Relaxed structures: Fm-3m La(110) on Im-3m W(110)

3 cells of La(110) on 8 of W(110), with [1-1-2] along [001]; the film is strained by −1.8% and −1.8% in the plane and +2.7% along its normal. The learned potential PET-MAD placed the film on the substrate, for up to three pairs of terminations. DFT then relaxed up to 6 Å on each side of the interface, with the rest of the substrate held and the rest of the film rigid, and the same atoms of each slab alone.

The interface (La21W48), relaxed in r2SCAN+rVV10:
69
Lattice="3.6475 5.1584 0 -7.295 5.1584 0 0 0 38.4" pbc="T T F"
W -1.823 1.292 7.474
W 0.913 1.292 7.474
W -5.47 3.871 7.474
W -2.735 3.872 7.474
W 0.001 3.871 7.474
W 2.737 3.871 7.474
W -3.647 6.451 7.474
W -0.911 6.451 7.474
W 0.001 0.001 9.625
W -3.646 2.58 9.625
W -0.911 2.58 9.625
W 1.825 2.581 9.625
W -4.558 5.16 9.625
W -1.823 5.16 9.625
W 0.913 5.16 9.625
W -2.734 7.739 9.625
W -1.824 1.29 11.853
W 0.912 1.29 11.853
W -5.471 3.869 11.853
W -2.736 3.869 11.853
W 0 3.869 11.853
W 2.736 3.869 11.853
W -3.647 6.448 11.853
W -0.912 6.448 11.853
W -0.91 2.575 14.09
W -4.566 5.155 14.091
W -1.828 5.16 14.087
W 0.912 5.154 14.091
W 3.643 5.158 14.093
W -5.47 7.733 14.096
W -2.74 7.737 14.089
W 0.003 7.734 14.09
W -2.74 3.865 16.308
W 0.002 3.862 16.318
W -6.384 6.442 16.331
W -3.652 6.448 16.33
W -0.913 6.44 16.309
W 1.829 6.44 16.333
W -4.558 9.022 16.337
W -1.831 9.025 16.316
W -0.917 2.546 18.517
W -4.559 5.173 18.523
W -1.848 5.163 18.509
W 0.953 5.161 18.524
W -2.771 7.696 18.527
W 0.009 7.712 18.489
W 1.809 2.592 18.558
W -3.644 10.275 18.567
La -0.449 4.243 20.993
La -1.147 8.464 20.984
La 0.861 1.325 21.179
La -3.132 5.769 21.581
La 1.572 6.577 21.635
La -4.248 8.762 21.563
La 0.108 3.825 24.143
La -5.902 5.474 24.166
La -1.059 7.242 24.198
La -1.655 1.224 25.895
La -2.871 4.663 25.895
La -4.087 8.102 25.895
La 0.181 3.796 27.765
La -5.898 5.515 27.765
La -1.035 7.235 27.765
La -1.644 1.204 29.68
La -2.86 4.643 29.68
La -4.076 8.082 29.68
La 0.161 3.788 31.355
La -5.918 5.508 31.355
La -1.055 7.227 31.355

The strained slab of Fm-3m La(110) alone (La21), relaxed in r2SCAN+rVV10:
21
Lattice="3.6475 5.1584 0 -7.295 5.1584 0 0 0 24" pbc="T T F"
La -0.433 5.124 6.291
La 0.893 1.502 6.464
La -1.701 8.427 6.593
La -2.016 2.524 7.674
La 2.398 4.191 8.272
La -3.311 5.805 8.334
La -0.6 6.775 9.884
La -0.204 3.159 10.015
La -5.954 5.003 9.993
La -2.858 4.12 11.896
La 2.005 5.839 11.896
La -4.074 7.559 11.896
La 0.194 3.252 13.767
La -5.886 4.972 13.767
La -1.022 6.691 13.767
La -2.847 4.1 15.682
La 2.016 5.819 15.682
La -4.063 7.539 15.682
La 0.174 3.245 17.356
La -5.906 4.964 17.356
La -1.042 6.684 17.356
